Relaxed structures: I41/amd ZrSiO4(100) on Fm-3m CaF2(111)

2 cells of ZrSiO4(100) on 6 of CaF2(111), with [010] along [1-21]; the film is strained by +0.6% and −3.9% in the plane and +1.5% along its normal. The learned potential PET-MAD placed the film on the substrate, for up to three pairs of terminations. DFT then relaxed up to 6 Å on each side of the interface, with the rest of the substrate held and the rest of the film rigid, and the same atoms of each slab alone.

The strained slab of I41/amd ZrSiO4(100) alone (96 O, 24 Si and 24 Zr atoms), relaxed in r2SCAN+rVV10:
144
Lattice="0 6.6465 0 -11.5121 0 0 0 0 33.6" pbc="T T F"
O -10.06 1.328 7.226
O -4.304 1.328 7.226
O -11.081 4.652 7.227
O -5.325 4.652 7.227
O -6.593 0.133 8.299
O -0.837 0.133 8.299
Si -11.241 1.328 8.308
Si -5.485 1.328 8.308
O -6.593 2.524 8.298
O -0.837 2.524 8.298
O -8.793 3.456 8.299
O -3.036 3.456 8.299
Si -9.901 4.652 8.308
Si -4.144 4.652 8.308
O -8.792 5.847 8.299
O -3.036 5.847 8.299
Zr -8.445 1.329 8.481
Zr -2.689 1.329 8.481
Zr -6.94 4.652 8.481
Zr -1.184 4.652 8.481
O -10.315 1.329 9.667
O -4.559 1.329 9.667
O -10.827 4.651 9.668
O -5.071 4.651 9.668
O -8.026 1.33 10.545
O -2.27 1.33 10.545
O -7.36 4.652 10.545
O -1.604 4.652 10.545
O -5.948 0.098 11.773
O -0.192 0.099 11.773
Zr -9.87 1.329 11.768
Si -6.981 1.329 11.776
Zr -4.113 1.329 11.768
Si -1.225 1.329 11.776
O -5.949 2.561 11.775
O -0.192 2.561 11.775
O -9.437 3.422 11.775
O -3.681 3.422 11.775
Zr -11.272 4.653 11.768
Si -8.405 4.653 11.776
Zr -5.516 4.653 11.768
Si -2.648 4.653 11.776
O -9.438 5.884 11.773
O -3.682 5.884 11.773
O -8.004 1.327 13.009
O -2.248 1.327 13.009
O -7.381 4.656 13.009
O -1.625 4.656 13.009
O -10.258 1.33 13.884
O -4.502 1.33 13.884
O -10.885 4.653 13.885
O -5.128 4.653 13.885
O -6.564 0.1 15.125
O -0.808 0.1 15.125
Si -11.284 1.33 15.123
Zr -8.411 1.33 15.123
Si -5.528 1.33 15.123
Zr -2.655 1.33 15.123
O -6.565 2.559 15.122
O -0.809 2.559 15.122
O -8.821 3.423 15.121
O -3.065 3.423 15.121
Si -9.857 4.653 15.123
Zr -6.975 4.654 15.123
Si -4.101 4.653 15.123
Zr -1.219 4.654 15.123
O -8.823 5.885 15.123
O -3.067 5.885 15.123
O -10.259 1.333 16.363
O -4.503 1.333 16.363
O -10.882 4.65 16.362
O -5.126 4.65 16.362
O -8.007 1.33 17.239
O -2.251 1.33 17.239
O -7.38 4.653 17.237
O -1.624 4.653 17.237
O -5.943 0.099 18.474
O -0.187 0.099 18.474
Zr -9.853 1.33 18.476
Si -6.979 1.33 18.477
Zr -4.097 1.33 18.476
Si -1.222 1.33 18.477
O -5.945 2.562 18.477
O -0.189 2.562 18.477
O -9.442 3.423 18.479
O -3.686 3.423 18.479
Zr -11.289 4.653 18.477
Si -8.406 4.653 18.476
Zr -5.532 4.653 18.477
Si -2.65 4.653 18.476
O -9.443 5.883 18.475
O -3.687 5.883 18.475
O -8.004 1.327 19.715
O -2.248 1.327 19.715
O -7.381 4.656 19.716
O -1.625 4.656 19.716
O -10.258 1.33 20.591
O -4.502 1.33 20.591
O -10.885 4.653 20.592
O -5.128 4.653 20.592
O -6.56 0.098 21.825
O -0.804 0.098 21.825
Si -11.283 1.329 21.823
Zr -8.394 1.329 21.832
Si -5.526 1.329 21.823
Zr -2.638 1.329 21.832
O -6.559 2.56 21.823
O -0.803 2.56 21.823
O -8.826 3.421 21.823
O -3.07 3.421 21.823
Si -9.859 4.652 21.824
Zr -6.991 4.653 21.832
Si -4.103 4.652 21.824
Zr -1.235 4.653 21.832
O -8.827 5.884 21.825
O -3.071 5.884 21.825
O -10.241 1.33 23.056
O -4.485 1.33 23.056
O -10.902 4.651 23.057
O -5.146 4.651 23.057
O -7.951 1.329 23.931
O -2.195 1.329 23.931
O -7.433 4.65 23.932
O -1.677 4.65 23.932
Zr -9.815 1.328 25.116
Zr -4.059 1.328 25.116
Zr -11.327 4.651 25.117
Zr -5.571 4.651 25.117
O -5.917 0.129 25.305
O -0.161 0.129 25.305
Si -7.024 1.327 25.294
Si -1.268 1.327 25.294
O -5.918 2.526 25.305
O -0.162 2.526 25.305
O -9.469 3.453 25.307
O -3.713 3.453 25.307
Si -8.361 4.65 25.294
Si -2.605 4.65 25.294
O -9.466 5.848 25.303
O -3.71 5.848 25.303
O -8.2 1.328 26.378
O -2.445 1.328 26.378
O -7.185 4.651 26.379
O -1.429 4.651 26.379
